Relaxed surfaces of B7N7C2H4 (Pm)

Miller indices refer to the conventional cell with roughly a = 4.3 Å, b = 2.5 Å, c = 30.3 Å, beta = 92.7°. A slab's termination, or an adsorbate's site, needn't be the most stable one. Unless it was free, the lattice is the bulk crystal's, which may come from another functional.

A (001) slab (14 B, 4 C, 8 H and 14 N atoms), relaxed in r2SCAN+rVV10 with the first 24 atoms held:
40
Lattice="2.5054 0 0 0 4.3297 0 0 0 40.1535" pbc="T T F"
H 0 0.023 12.461
H 1.253 2.186 12.461
C 1.253 2.85 13.335
C 0 3.689 13.335
H 0 0.024 14.208
H 1.253 2.186 14.209
B 1.253 0.722 16.82
N 0 1.444 16.818
B 0 2.888 16.819
N 1.253 3.609 16.822
B 0 1.44 20.077
N 1.253 2.161 20.078
B 1.253 3.605 20.077
N 0 4.326 20.078
B 1.253 0.723 23.336
N 0 1.444 23.338
B 0 2.889 23.336
N 1.253 3.609 23.334
H 0 0.023 25.947
H 1.253 2.186 25.947
C 1.253 2.849 26.821
C 0 3.689 26.821
H 0 0.023 27.695
H 1.253 2.185 27.695
N 1.253 0.719 6.58
B 1.253 2.163 6.582
N 0 2.884 6.58
B 0 4.328 6.582
B 1.253 0.718 9.846
N 0 1.439 9.849
B 0 2.883 9.847
N 1.253 3.604 9.845
B 1.253 0.719 30.309
N 0 1.44 30.307
B 0 2.884 30.308
N 1.253 3.605 30.311
B 0 1.441 33.572
N 1.253 2.161 33.574
B 1.253 3.605 33.572
N 0 4.326 33.574

A (001) slab (14 B, 4 C, 8 H and 14 N atoms), relaxed in r2SCAN+rVV10 with the first 26 atoms held:
40
Lattice="2.5054 0 0 0 4.3297 0 0 0 40.8004" pbc="T T F"
B 1.253 0.722 10.95
N 0 1.444 10.948
B 0 2.888 10.949
N 1.253 3.609 10.951
B 0 1.44 14.207
N 1.253 2.161 14.207
B 1.253 3.605 14.207
N 0 4.326 14.207
B 1.253 0.723 17.465
N 0 1.444 17.467
B 0 2.889 17.466
N 1.253 3.609 17.464
H 0 0.023 20.077
H 1.253 2.186 20.076
C 1.253 2.849 20.951
C 0 3.689 20.951
H 0 0.023 21.825
H 1.253 2.185 21.824
B 1.253 0.722 24.436
N 0 1.443 24.434
B 0 2.888 24.435
N 1.253 3.608 24.438
B 0 1.439 27.693
N 1.253 2.16 27.693
B 1.253 3.604 27.693
N 0 4.325 27.693
H 0 0.026 6.588
H 1.253 2.191 6.588
C 1.253 2.853 7.462
C 0 3.693 7.462
H 0 0.027 8.336
H 1.253 2.19 8.336
B 1.253 0.717 30.949
N 0 1.438 30.949
B 0 2.882 30.949
N 1.253 3.603 30.949
B 0 1.443 34.209
N 1.253 2.164 34.21
B 1.253 3.608 34.209
N 0 4.329 34.212
